Relaxed structures from a DFT study of interstitial H at the coincidence interface of C54 TiSi2(001) with two sheets of graphene

They can include metastable forms and reference structures, such as a clean host or a free molecule. Learned potentials proposed many of the starting structures, and made any amorphous part.

A periodic cell (C48HSi42Ti21), relaxed in r2SCAN+rVV10 with the first 33 atoms held:
112
Lattice="7.103 4.1253 0 -7.1453 4.1253 0 0.7723 -0.3913 22.6461" pbc="T T T"
C 6.3 3.184 16.144
C 0.373 1.12 16.191
C 2.747 1.121 16.25
C -0.817 1.809 16.179
C 1.558 1.809 16.234
C 3.932 1.809 16.219
C -0.826 3.184 16.191
C 1.55 3.184 16.238
C 3.924 3.184 16.204
C -2.015 3.872 16.206
C 0.36 3.873 16.208
C 2.735 3.872 16.236
C 5.109 3.873 16.162
C 7.485 3.872 16.178
C -2.023 5.246 16.186
C 0.351 5.247 16.192
C 5.1 5.247 16.18
C -0.837 5.934 16.155
C 1.536 5.935 16.239
C 3.912 5.934 16.238
C 1.527 7.309 16.238
C -3.199 3.184 16.254
C -4.39 3.873 16.267
C 2.726 5.246 16.253
Ti 2.7 6.632 19.547
Si 2.602 1.173 19.602
Ti 0.351 2.51 19.553
Ti 5.094 2.506 19.554
Si -1.908 3.836 19.601
Si 2.838 3.839 19.601
Si 7.571 3.85 19.591
Si 0.211 5.307 19.597
Si 4.976 5.291 19.595
Ti 0.773 0.833 1.183
Si -1.571 2.213 1.186
Si 3.178 2.216 1.185
Si -4.029 3.577 1.181
Si 0.718 3.58 1.187
Si 5.473 3.576 1.192
Ti -1.623 4.959 1.186
Ti 3.126 4.96 1.188
Si 0.78 6.345 1.187
Si -0.446 1.503 3.306
Ti -2.8 2.892 3.296
Ti 1.951 2.907 3.302
Si -5.147 4.287 3.304
Si -0.4 4.295 3.313
Si 4.351 4.292 3.309
Si -2.849 5.624 3.306
Si 1.897 5.633 3.311
Ti -0.447 7.017 3.318
Si 1.915 1.514 5.4
Ti -0.435 2.889 5.423
Ti 4.331 2.898 5.42
Si -2.748 4.28 5.41
Si 6.69 4.288 5.444
Si 4.269 5.617 5.445
Ti 1.93 7.025 5.44
Si 1.962 4.316 5.452
Si -0.452 5.626 5.475
Si 0.772 2.256 7.538
Si 3.073 3.436 7.517
Si -6.315 3.708 7.518
Ti -3.985 4.976 7.526
Si -1.688 6.268 7.539
Si -3.907 2.369 7.564
Si -1.62 3.504 7.571
Ti 5.471 4.914 7.61
Ti 0.761 4.987 7.663
Si 3.094 4.953 9.365
Si -0.289 6.924 9.382
Si 0.682 3.459 9.636
Ti 0.786 0.949 9.728
Si 3.203 2.162 9.741
Ti -1.71 4.852 9.694
Si -1.407 2.173 9.754
Si -4.246 3.815 9.752
H -2.639 3.289 10.333
Ti 5.04 3.922 10.745
C -2.026 5.162 12.743
C -2.031 6.545 12.707
C 3.921 3.111 12.833
C -0.83 4.481 12.774
C 6.297 4.484 12.767
C 5.1 5.176 12.835
C -0.838 7.232 12.75
C 0.385 1.05 12.866
C -2.01 2.43 12.903
C 0.369 2.422 12.913
C -0.824 3.11 12.868
C -3.204 4.484 12.94
C 3.913 4.487 12.902
C 0.358 5.174 12.858
C 0.354 6.544 12.865
C 2.737 2.419 12.963
C -3.196 3.113 13.008
C 1.552 3.11 12.978
C -5.58 4.485 12.989
C 1.542 4.487 12.976
C -4.394 5.175 13.007
C 2.722 5.177 13.019
C 1.528 7.231 13.011
C 2.718 6.547 13.065
Si 1.555 1.841 21.711
Si -0.859 3.171 21.711
Si 3.888 3.173 21.712
Ti -3.226 4.568 21.662
Ti 1.523 4.57 21.662
Ti 6.274 4.567 21.672
Si -0.842 5.965 21.711
Si 3.908 5.96 21.703
Si 1.49 7.301 21.703

A periodic cell (C48HSi42Ti21), relaxed in r2SCAN+rVV10 with the first 33 atoms held:
112
Lattice="7.103 4.1253 0 -7.1453 4.1253 0 0.7723 -0.3913 22.6461" pbc="T T T"
C 6.3 3.184 16.144
C 0.373 1.12 16.191
C 2.747 1.121 16.25
C -0.817 1.809 16.179
C 1.558 1.809 16.234
C 3.932 1.809 16.219
C -0.826 3.184 16.191
C 1.55 3.184 16.238
C 3.924 3.184 16.204
C -2.015 3.872 16.206
C 0.36 3.873 16.208
C 2.735 3.872 16.236
C 5.109 3.873 16.162
C 7.485 3.872 16.178
C -2.023 5.246 16.186
C 0.351 5.247 16.192
C 5.1 5.247 16.18
C -0.837 5.934 16.155
C 1.536 5.935 16.239
C 3.912 5.934 16.238
C 1.527 7.309 16.238
C -3.199 3.184 16.254
C -4.39 3.873 16.267
C 2.726 5.246 16.253
Ti 2.7 6.632 19.547
Si 2.602 1.173 19.602
Ti 0.351 2.51 19.553
Ti 5.094 2.506 19.554
Si -1.908 3.836 19.601
Si 2.838 3.839 19.601
Si 7.571 3.85 19.591
Si 0.211 5.307 19.597
Si 4.976 5.291 19.595
Ti 0.781 0.829 1.176
Si -1.562 2.209 1.179
Si 3.184 2.211 1.176
Si -4.019 3.572 1.175
Si 0.728 3.575 1.178
Si 5.481 3.571 1.183
Ti -1.615 4.954 1.175
Ti 3.133 4.957 1.18
Si 0.787 6.34 1.179
Si -0.439 1.492 3.297
Ti -2.791 2.881 3.29
Ti 1.959 2.9 3.29
Si -5.141 4.279 3.295
Si -0.393 4.285 3.295
Si 4.36 4.288 3.294
Si -2.838 5.613 3.29
Si 1.906 5.625 3.3
Ti -0.439 7.012 3.306
Si 1.927 1.507 5.387
Ti -0.422 2.885 5.403
Ti 4.336 2.89 5.389
Si -2.739 4.268 5.395
Si 1.978 4.306 5.437
Si 6.701 4.277 5.44
Si -0.428 5.614 5.447
Si 4.287 5.602 5.448
Ti 1.944 7.015 5.427
Si 0.777 2.265 7.516
Si 3.092 3.429 7.493
Si -6.269 3.718 7.506
Ti -3.966 4.971 7.511
Si -1.684 6.234 7.465
Si -3.886 2.369 7.552
Si -1.604 3.496 7.565
Ti 5.508 4.9 7.625
Ti 0.781 4.99 7.642
Si 3.137 4.941 9.334
Si -0.35 6.93 9.279
Si 0.667 3.466 9.619
Ti 0.84 0.968 9.687
Si 3.244 2.16 9.728
Ti -1.671 4.88 9.68
Si -1.539 2.25 9.764
Si -4.091 3.805 9.769
H 6.932 3.985 10.698
Ti 5.086 3.99 10.773
C 4.989 2.504 12.779
C 3.793 3.195 12.836
C -0.959 4.565 12.833
C -2.153 5.247 12.801
C 2.608 2.504 12.95
C 6.177 3.192 12.877
C 1.415 4.571 12.931
C 3.784 4.573 12.877
C 0.229 5.259 12.878
C 4.975 5.264 12.917
C 0.225 6.628 12.935
C 0.252 1.137 13.044
C 2.622 1.135 13.026
C -2.138 2.516 12.976
C 0.239 2.507 13.015
C -3.326 3.198 13.022
C -0.951 3.196 12.955
C 1.425 3.195 12.972
C -3.334 4.569 12.963
C 6.165 4.57 12.953
C 2.594 5.264 12.955
C 2.59 6.631 13.039
C 1.401 7.317 13.049
C 1.437 0.445 13.074
Si 1.553 1.837 21.707
Si -0.857 3.166 21.706
Si 3.89 3.17 21.707
Ti -3.226 4.565 21.658
Ti 1.523 4.567 21.657
Ti 6.274 4.564 21.667
Si -0.843 5.962 21.706
Si 3.908 5.957 21.7
Si 1.492 7.298 21.699

A periodic cell (C48HSi42Ti21), relaxed in r2SCAN+rVV10 with the first 33 atoms held:
112
Lattice="7.103 4.1253 0 -7.1453 4.1253 0 0.7723 -0.3913 22.6461" pbc="T T T"
C 6.3 3.184 16.144
C 0.373 1.12 16.191
C 2.747 1.121 16.25
C -0.817 1.809 16.179
C 1.558 1.809 16.234
C 3.932 1.809 16.219
C -0.826 3.184 16.191
C 1.55 3.184 16.238
C 3.924 3.184 16.204
C -2.015 3.872 16.206
C 0.36 3.873 16.208
C 2.735 3.872 16.236
C 5.109 3.873 16.162
C 7.485 3.872 16.178
C -2.023 5.246 16.186
C 0.351 5.247 16.192
C 5.1 5.247 16.18
C -0.837 5.934 16.155
C 1.536 5.935 16.239
C 3.912 5.934 16.238
C 1.527 7.309 16.238
C -3.199 3.184 16.254
C -4.39 3.873 16.267
C 2.726 5.246 16.253
Ti 2.7 6.632 19.547
Si 2.602 1.173 19.602
Ti 0.351 2.51 19.553
Ti 5.094 2.506 19.554
Si -1.908 3.836 19.601
Si 2.838 3.839 19.601
Si 7.571 3.85 19.591
Si 0.211 5.307 19.597
Si 4.976 5.291 19.595
Ti 0.771 0.832 1.181
Si -1.572 2.213 1.185
Si 3.176 2.214 1.184
Si -4.03 3.576 1.179
Si 0.717 3.578 1.185
Si 5.472 3.574 1.19
Ti -1.625 4.957 1.185
Ti 3.124 4.959 1.187
Si 0.778 6.344 1.185
Si -0.447 1.502 3.305
Ti -2.802 2.89 3.294
Ti 1.949 2.906 3.299
Si -5.149 4.286 3.299
Si -0.401 4.292 3.312
Si 4.348 4.29 3.306
Si -2.851 5.619 3.305
Si 1.895 5.63 3.308
Ti -0.449 7.014 3.317
Si 1.909 1.512 5.392
Ti -0.439 2.888 5.423
Ti 4.328 2.894 5.415
Si -2.747 4.275 5.414
Si 6.684 4.284 5.444
Si 4.273 5.61 5.439
Ti 1.931 7.022 5.433
Si 1.955 4.313 5.454
Si -0.453 5.62 5.476
Si 0.757 2.249 7.536
Si -3.911 2.346 7.544
Si 3.068 3.428 7.508
Si -6.31 3.7 7.502
Ti -4.008 4.966 7.519
Si -1.702 6.25 7.522
Si -1.622 3.497 7.596
Ti 5.477 4.91 7.618
Ti 0.759 4.984 7.677
Si -0.36 6.976 9.339
Si 3.127 4.938 9.352
Si 0.655 3.43 9.644
Ti 0.844 0.928 9.685
Si 3.247 2.167 9.735
Si -3.915 3.772 9.686
Ti -1.644 4.874 9.732
Si -1.511 2.214 9.786
H -5.202 3.61 10.549
Ti 5.041 3.958 10.769
C -2.036 5.19 12.723
C -2.04 6.574 12.703
C 3.911 3.14 12.829
C -0.84 4.509 12.759
C 6.287 4.513 12.802
C -0.847 7.261 12.767
C 0.374 1.079 12.899
C 2.727 2.448 12.95
C -2.019 2.459 12.925
C 0.358 2.451 12.926
C -0.834 3.139 12.873
C -3.214 4.511 12.924
C 3.903 4.515 12.916
C 0.349 5.203 12.852
C 5.091 5.205 12.867
C 0.345 6.572 12.877
C -3.205 3.142 13.02
C 1.543 3.139 12.973
C -5.59 4.514 13.014
C 1.532 4.516 12.973
C -4.404 5.204 12.998
C 2.712 5.206 13.028
C 1.518 7.26 13.038
C 2.709 6.576 13.085
Si 1.554 1.84 21.71
Si -0.859 3.17 21.71
Si 3.887 3.172 21.711
Ti -3.227 4.568 21.661
Ti 1.522 4.57 21.661
Ti 6.273 4.566 21.671
Si -0.843 5.964 21.711
Si 3.908 5.959 21.703
Si 1.49 7.3 21.702

A slab (C48HSi42Ti21), relaxed in r2SCAN+rVV10 with the first 33 atoms held:
112
Lattice="7.103 4.1253 0 -7.1453 4.1253 0 0 0 32.85" pbc="T T F"
C 0.373 1.12 9.804
C -0.817 1.809 9.791
C 1.558 1.809 9.846
C -0.826 3.184 9.804
C 1.55 3.184 9.85
C 3.924 3.184 9.816
C -2.015 3.872 9.819
C 0.36 3.873 9.82
C 2.735 3.872 9.849
C 5.109 3.873 9.774
C -2.023 5.246 9.799
C 0.351 5.247 9.805
C 5.1 5.247 9.793
C -3.213 5.934 9.832
C -0.837 5.934 9.768
C -0.845 7.309 9.757
C 0.34 7.997 9.791
C -3.199 3.184 9.867
C -4.39 3.873 9.879
C -4.398 5.246 9.863
C 2.726 5.246 9.866
C 1.536 5.935 9.852
C 3.912 5.934 9.851
C 1.527 7.309 9.851
Ti 0.351 2.51 13.166
Si -1.908 3.836 13.214
Si 2.838 3.839 13.213
Si -4.543 5.298 13.215
Si 0.211 5.307 13.21
Si 4.976 5.291 13.208
Ti -2.051 6.631 13.166
Ti 2.7 6.632 13.16
Si 0.426 7.975 13.204
C -0.842 0.553 6.473
C -2.031 1.241 6.482
C 0.344 1.241 6.485
C -4.414 2.616 6.507
C -2.04 2.616 6.489
C 0.335 2.616 6.489
C 2.71 2.616 6.499
C -5.604 3.304 6.497
C -3.229 3.304 6.502
C -0.854 3.304 6.484
C 1.52 3.304 6.498
C 3.895 3.304 6.487
C -5.612 4.678 6.497
C -3.237 4.678 6.498
C -0.863 4.678 6.479
C 1.512 4.678 6.497
C 3.887 4.678 6.491
C -4.427 5.367 6.502
C -2.052 5.367 6.481
C 0.322 5.367 6.484
C 2.697 5.367 6.503
C -2.061 6.741 6.474
C 0.314 6.741 6.48
C -0.875 7.429 6.469
Si 1.554 1.845 15.322
Si -0.858 3.173 15.322
Si 3.89 3.175 15.323
Ti -3.226 4.57 15.275
Ti 1.524 4.573 15.278
Ti 6.274 4.569 15.285
Si -0.841 5.968 15.323
Si 3.909 5.965 15.316
Si 1.49 7.3 15.316
Si -0.8 1.825 17.447
Si -3.257 3.187 17.439
Ti -5.6 4.573 17.44
Ti -0.851 4.569 17.444
Ti 3.899 4.571 17.443
Si -3.198 5.953 17.445
Si 1.554 5.958 17.45
Si 1.491 3.193 17.451
Si -0.897 7.311 17.453
Si 0.325 1.118 19.563
Ti -2.029 2.512 19.555
Ti 2.722 2.513 19.565
Si -4.379 3.905 19.557
Si 0.371 3.91 19.581
Si 5.122 3.9 19.564
Si -2.075 5.243 19.565
Si 2.674 5.232 19.567
Ti 0.326 6.628 19.582
Ti 0.347 2.505 21.694
Si -6.764 3.904 21.693
Si -1.997 3.912 21.676
Si 2.771 3.916 21.721
Si -4.444 5.234 21.683
Si 0.302 5.244 21.749
Si 5.032 5.232 21.679
Ti -2.037 6.632 21.694
Ti 2.69 6.636 21.67
Si 1.587 1.868 23.829
Si -3.139 1.994 23.76
Si -0.853 3.185 23.815
Si -5.555 3.263 23.794
Ti -3.2 4.602 23.834
Ti 6.251 4.599 23.817
Si 3.93 3.082 23.879
Ti 1.567 4.576 23.904
Si -0.863 6.028 23.923
Si 3.676 4.695 25.659
Si 0.944 6.231 25.783
Si -0.898 1.901 25.934
Si 1.339 3.035 25.94
Ti -0.918 4.479 25.956
Ti -5.661 4.602 26.026
Si -3.356 3.288 26.059
Ti -1.263 7.505 26.249
Si -3.244 5.71 26.251
H 0.084 0.118 27.289

A slab (C48HSi42Ti21), relaxed in r2SCAN+rVV10 with the first 33 atoms held:
112
Lattice="7.103 4.1253 0 -7.1453 4.1253 0 0 0 32.85" pbc="T T F"
C 0.373 1.12 9.804
C -0.817 1.809 9.791
C 1.558 1.809 9.846
C -0.826 3.184 9.804
C 1.55 3.184 9.85
C 3.924 3.184 9.816
C -2.015 3.872 9.819
C 0.36 3.873 9.82
C 2.735 3.872 9.849
C 5.109 3.873 9.774
C -2.023 5.246 9.799
C 0.351 5.247 9.805
C 5.1 5.247 9.793
C -3.213 5.934 9.832
C -0.837 5.934 9.768
C -0.845 7.309 9.757
C 0.34 7.997 9.791
C -3.199 3.184 9.867
C -4.39 3.873 9.879
C -4.398 5.246 9.863
C 2.726 5.246 9.866
C 1.536 5.935 9.852
C 3.912 5.934 9.851
C 1.527 7.309 9.851
Ti 0.351 2.51 13.166
Si -1.908 3.836 13.214
Si 2.838 3.839 13.213
Si -4.543 5.298 13.215
Si 0.211 5.307 13.21
Si 4.976 5.291 13.208
Ti -2.051 6.631 13.166
Ti 2.7 6.632 13.16
Si 0.426 7.975 13.204
C 0.33 1.106 6.485
C -2.053 2.48 6.489
C 0.322 2.48 6.489
C 2.696 2.48 6.502
C -3.243 3.169 6.504
C -0.868 3.169 6.484
C 1.507 3.169 6.5
C 3.882 3.169 6.49
C -5.626 4.543 6.499
C -3.251 4.543 6.501
C -0.876 4.543 6.481
C 1.498 4.543 6.498
C 3.873 4.543 6.492
C 6.248 4.543 6.473
C -4.441 5.231 6.505
C -2.066 5.231 6.484
C 0.309 5.231 6.485
C 2.684 5.231 6.504
C 5.058 5.231 6.482
C -2.074 6.606 6.477
C 0.301 6.606 6.481
C 2.675 6.606 6.508
C -0.889 7.294 6.47
C 1.486 7.294 6.499
Si 1.554 1.842 15.322
Si -0.859 3.171 15.322
Si 3.89 3.173 15.323
Ti -3.226 4.568 15.275
Ti 1.523 4.571 15.278
Ti 6.273 4.567 15.285
Si -0.841 5.966 15.323
Si 3.909 5.963 15.316
Si 1.489 7.298 15.316
Si -0.799 1.823 17.446
Si -3.256 3.184 17.438
Ti -5.599 4.571 17.441
Ti -0.85 4.567 17.444
Ti 3.899 4.569 17.443
Si -3.197 5.951 17.446
Si 1.555 5.955 17.45
Si 1.493 3.19 17.453
Si -0.897 7.309 17.452
Si 0.326 1.114 19.563
Ti -2.029 2.509 19.555
Ti 2.723 2.509 19.568
Si -4.378 3.9 19.557
Si 0.372 3.905 19.581
Si 5.124 3.897 19.563
Si -2.074 5.239 19.564
Si 2.673 5.227 19.567
Ti 0.326 6.624 19.58
Ti 0.35 2.497 21.695
Si -1.995 3.908 21.681
Si 2.77 3.915 21.732
Si -4.439 5.225 21.686
Si 0.302 5.239 21.747
Si 5.032 5.227 21.677
Ti -2.039 6.629 21.69
Ti 2.692 6.63 21.667
Si 0.342 8.023 21.692
Si 1.611 1.873 23.823
Si -3.143 1.985 23.755
Si -0.854 3.174 23.807
Si -5.539 3.259 23.787
Ti -3.195 4.603 23.849
Ti 6.255 4.594 23.817
Si 3.942 3.088 23.899
Ti 1.546 4.571 23.919
Si -0.877 6.005 23.908
Si 3.629 4.724 25.667
Si 0.86 6.269 25.776
Si 1.31 3.012 25.937
Ti -0.942 4.447 25.95
Si -0.886 1.839 25.971
Ti -5.665 4.601 25.985
Si -3.388 3.271 26.072
Ti -1.376 7.47 26.199
Si -3.287 5.676 26.303
H -0.25 0.523 27.146

A slab (C48HSi42Ti21), relaxed in r2SCAN+rVV10 with the first 33 atoms held:
112
Lattice="7.103 4.1253 0 -7.1453 4.1253 0 0 0 32.85" pbc="T T F"
C 0.373 1.12 9.804
C -0.817 1.809 9.791
C 1.558 1.809 9.846
C -0.826 3.184 9.804
C 1.55 3.184 9.85
C 3.924 3.184 9.816
C -2.015 3.872 9.819
C 0.36 3.873 9.82
C 2.735 3.872 9.849
C 5.109 3.873 9.774
C -2.023 5.246 9.799
C 0.351 5.247 9.805
C 5.1 5.247 9.793
C -3.213 5.934 9.832
C -0.837 5.934 9.768
C -0.845 7.309 9.757
C 0.34 7.997 9.791
C -3.199 3.184 9.867
C -4.39 3.873 9.879
C -4.398 5.246 9.863
C 2.726 5.246 9.866
C 1.536 5.935 9.852
C 3.912 5.934 9.851
C 1.527 7.309 9.851
Ti 0.351 2.51 13.166
Si -1.908 3.836 13.214
Si 2.838 3.839 13.213
Si -4.543 5.298 13.215
Si 0.211 5.307 13.21
Si 4.976 5.291 13.208
Ti -2.051 6.631 13.166
Ti 2.7 6.632 13.16
Si 0.426 7.975 13.204
H -0.872 7.299 4.66
C -0.868 7.309 5.779
C 6.27 4.578 6.22
C -2.067 6.615 6.243
C 0.337 6.615 6.233
C 0.339 1.12 6.428
C 3.912 3.177 6.438
C -0.855 4.559 6.43
C 3.894 4.561 6.442
C 5.091 5.248 6.404
C -2.048 5.261 6.43
C 0.335 5.258 6.41
C 1.497 7.302 6.445
C -0.846 3.194 6.548
C -5.605 4.56 6.477
C -2.03 2.494 6.575
C 0.341 2.493 6.584
C 2.724 2.498 6.619
C -3.221 3.186 6.647
C 1.528 3.186 6.643
C -3.225 4.565 6.617
C 1.517 4.563 6.587
C -4.426 5.245 6.608
C 2.712 5.245 6.57
C 2.691 6.623 6.606
Si 1.555 1.844 15.323
Si -0.859 3.172 15.323
Si 3.89 3.173 15.323
Ti -3.225 4.57 15.273
Ti 1.524 4.571 15.278
Ti 6.274 4.568 15.286
Si -0.841 5.966 15.324
Si 3.909 5.964 15.315
Si 1.491 7.3 15.316
Si -0.798 1.823 17.447
Si -3.257 3.186 17.436
Ti -5.6 4.572 17.44
Ti -0.85 4.567 17.448
Ti 3.9 4.569 17.441
Si -3.196 5.951 17.446
Si 1.554 5.956 17.449
Si 1.493 3.19 17.454
Si -0.896 7.309 17.453
Si 0.328 1.119 19.568
Ti -2.029 2.512 19.553
Ti 2.727 2.511 19.57
Si -4.376 3.903 19.552
Si 0.371 3.902 19.586
Si 5.125 3.901 19.561
Si -2.075 5.236 19.569
Si 2.674 5.228 19.561
Ti 0.326 6.625 19.582
Ti 0.345 2.499 21.707
Si -1.989 3.907 21.694
Si 2.764 3.918 21.734
Si -4.436 5.219 21.683
Si 0.297 5.235 21.749
Si 5.029 5.23 21.673
Ti -2.04 6.632 21.683
Ti 2.686 6.63 21.655
Si 0.339 8.024 21.698
Si -3.148 1.993 23.734
Si 1.638 1.877 23.813
Si -5.53 3.259 23.784
Ti 6.259 4.592 23.822
Si -0.858 3.128 23.86
Si 3.934 3.097 23.885
Ti -3.191 4.61 23.867
Ti 1.533 4.58 23.917
Si -0.882 5.995 23.898
Si 3.599 4.747 25.64
Si 0.805 6.301 25.771
Si 1.263 2.996 25.901
Ti -0.963 4.431 25.972
Ti -5.651 4.605 25.966
Si -0.893 1.764 26.127
Si -3.374 3.246 26.078
Ti 5.649 3.288 26.136
Si -3.33 5.637 26.358

A slab (C48HSi42Ti21), relaxed in r2SCAN+rVV10 with the first 33 atoms held:
112
Lattice="7.103 4.1253 0 -7.1453 4.1253 0 0 0 32.85" pbc="T T F"
C 0.373 1.12 9.804
C -0.817 1.809 9.791
C 1.558 1.809 9.846
C -0.826 3.184 9.804
C 1.55 3.184 9.85
C 3.924 3.184 9.816
C -2.015 3.872 9.819
C 0.36 3.873 9.82
C 2.735 3.872 9.849
C 5.109 3.873 9.774
C -2.023 5.246 9.799
C 0.351 5.247 9.805
C 5.1 5.247 9.793
C -3.213 5.934 9.832
C -0.837 5.934 9.768
C -0.845 7.309 9.757
C 0.34 7.997 9.791
C -3.199 3.184 9.867
C -4.39 3.873 9.879
C -4.398 5.246 9.863
C 2.726 5.246 9.866
C 1.536 5.935 9.852
C 3.912 5.934 9.851
C 1.527 7.309 9.851
Ti 0.351 2.51 13.166
Si -1.908 3.836 13.214
Si 2.838 3.839 13.213
Si -4.543 5.298 13.215
Si 0.211 5.307 13.21
Si 4.976 5.291 13.208
Ti -2.051 6.631 13.166
Ti 2.7 6.632 13.16
Si 0.426 7.975 13.204
C -0.836 0.579 6.472
C -2.026 1.268 6.48
C 0.349 1.268 6.483
C -4.409 2.642 6.504
C -2.034 2.642 6.487
C 0.341 2.642 6.487
C 2.715 2.642 6.496
C -5.599 3.33 6.495
C -3.224 3.33 6.5
C -0.849 3.33 6.482
C 1.526 3.33 6.495
C 3.9 3.33 6.485
C -5.607 4.705 6.495
C -3.232 4.705 6.496
C -0.857 4.705 6.477
C 1.517 4.705 6.494
C 3.892 4.705 6.489
C -4.422 5.393 6.5
C -2.047 5.393 6.479
C 0.328 5.393 6.481
C 2.702 5.393 6.5
C -2.055 6.767 6.473
C 0.32 6.767 6.478
C -0.87 7.456 6.468
Si 1.556 1.845 15.323
Si -0.858 3.173 15.324
Si 3.89 3.174 15.324
Ti -3.224 4.571 15.274
Ti 1.525 4.573 15.278
Ti 6.275 4.569 15.285
Si -0.84 5.967 15.325
Si 3.91 5.965 15.316
Si 1.491 7.301 15.316
Si -0.797 1.826 17.445
Si -3.256 3.187 17.436
Ti -5.6 4.573 17.441
Ti -0.85 4.569 17.448
Ti 3.901 4.57 17.443
Si -3.195 5.952 17.448
Si 1.556 5.958 17.45
Si 1.493 3.191 17.453
Si -0.895 7.31 17.452
Si 0.33 1.119 19.566
Ti -2.026 2.512 19.554
Ti 2.726 2.514 19.569
Si -4.376 3.903 19.551
Si 0.373 3.909 19.585
Si 5.126 3.898 19.562
Si -2.074 5.238 19.572
Si 2.675 5.229 19.565
Ti 0.327 6.627 19.583
Ti 0.345 2.502 21.699
Si -1.974 3.901 21.692
Si 2.761 3.92 21.735
Si -4.441 5.229 21.674
Si 5.039 5.221 21.669
Ti -2.038 6.633 21.697
Ti 2.696 6.632 21.66
Si 0.33 8.029 21.699
Si 0.301 5.235 21.754
Si -3.128 1.981 23.716
Si 1.605 1.864 23.799
Si -5.533 3.257 23.76
Ti -3.213 4.59 23.826
Ti 6.248 4.588 23.847
Si -0.849 3.129 23.869
Si 3.943 3.069 23.907
Ti 1.548 4.578 23.941
Si -0.904 5.987 23.904
Si 3.696 4.74 25.616
Si 0.726 6.339 25.736
Si 1.329 2.98 25.922
Ti -5.562 4.591 25.922
Si -3.155 3.29 25.993
Ti -0.885 4.441 25.972
Si -0.769 1.762 26.184
Ti 5.732 3.387 26.246
Si -3.23 5.753 26.22
H -4.492 3.19 26.855

A slab (C48HSi42Ti21), relaxed in r2SCAN+rVV10 with the first 33 atoms held:
112
Lattice="7.103 4.1253 0 -7.1453 4.1253 0 0 0 32.85" pbc="T T F"
C 0.373 1.12 9.804
C -0.817 1.809 9.791
C 1.558 1.809 9.846
C -0.826 3.184 9.804
C 1.55 3.184 9.85
C 3.924 3.184 9.816
C -2.015 3.872 9.819
C 0.36 3.873 9.82
C 2.735 3.872 9.849
C 5.109 3.873 9.774
C -2.023 5.246 9.799
C 0.351 5.247 9.805
C 5.1 5.247 9.793
C -3.213 5.934 9.832
C -0.837 5.934 9.768
C -0.845 7.309 9.757
C 0.34 7.997 9.791
C -3.199 3.184 9.867
C -4.39 3.873 9.879
C -4.398 5.246 9.863
C 2.726 5.246 9.866
C 1.536 5.935 9.852
C 3.912 5.934 9.851
C 1.527 7.309 9.851
Ti 0.351 2.51 13.166
Si -1.908 3.836 13.214
Si 2.838 3.839 13.213
Si -4.543 5.298 13.215
Si 0.211 5.307 13.21
Si 4.976 5.291 13.208
Ti -2.051 6.631 13.166
Ti 2.7 6.632 13.16
Si 0.426 7.975 13.204
C 0.276 1.124 6.483
C -2.107 2.498 6.488
C 0.268 2.498 6.487
C 2.642 2.498 6.501
C -3.296 3.187 6.503
C -0.922 3.187 6.482
C 1.453 3.187 6.498
C 3.828 3.187 6.489
C -5.68 4.561 6.497
C -3.305 4.561 6.5
C -0.93 4.561 6.479
C 1.444 4.561 6.496
C 3.819 4.561 6.491
C 6.194 4.561 6.471
C -4.495 5.249 6.504
C -2.12 5.249 6.483
C 0.255 5.249 6.482
C 2.63 5.249 6.503
C 5.004 5.249 6.481
C -2.128 6.623 6.476
C 0.247 6.623 6.478
C 2.621 6.623 6.507
C -0.943 7.312 6.468
C 1.432 7.312 6.496
Si 1.555 1.843 15.323
Si -0.858 3.171 15.323
Si 3.89 3.172 15.323
Ti -3.225 4.569 15.275
Ti 1.524 4.571 15.278
Ti 6.274 4.568 15.286
Si -0.841 5.966 15.324
Si 3.909 5.964 15.315
Si 1.491 7.3 15.316
Si -0.798 1.824 17.447
Si -3.254 3.186 17.437
Ti -5.599 4.571 17.441
Ti -0.848 4.568 17.447
Ti 3.902 4.569 17.442
Si -3.194 5.95 17.447
Si 1.556 5.957 17.448
Si 1.493 3.19 17.452
Si -0.895 7.31 17.454
Si 0.332 1.123 19.566
Ti -2.027 2.509 19.556
Ti 2.728 2.513 19.566
Si -4.374 3.902 19.552
Si 0.374 3.906 19.584
Si 5.124 3.898 19.565
Si -2.072 5.237 19.57
Si 2.674 5.226 19.562
Ti 0.329 6.625 19.58
Ti 0.347 2.507 21.702
Si -1.981 3.907 21.69
Si 2.774 3.92 21.725
Si -4.437 5.231 21.673
Si 0.306 5.233 21.75
Si 5.044 5.227 21.682
Ti -2.032 6.628 21.695
Ti 2.702 6.627 21.655
Si 0.332 8.03 21.687
Si -3.126 1.995 23.749
Si -5.537 3.266 23.736
Si 1.614 1.87 23.802
Ti -3.207 4.595 23.837
Ti 6.265 4.574 23.837
Si -0.853 3.145 23.867
Si 3.945 3.076 23.892
Ti 1.552 4.571 23.918
Si -0.884 5.991 23.924
Si 3.679 4.728 25.642
Si 0.868 6.303 25.712
Si 1.244 2.987 25.905
Ti -5.677 4.591 25.927
Si -0.882 1.752 26.142
Si -3.389 3.258 26.052
Ti -0.966 4.461 26.061
Si -3.413 5.688 26.242
Ti -1.456 7.289 26.267
H -0.918 5.831 27.315
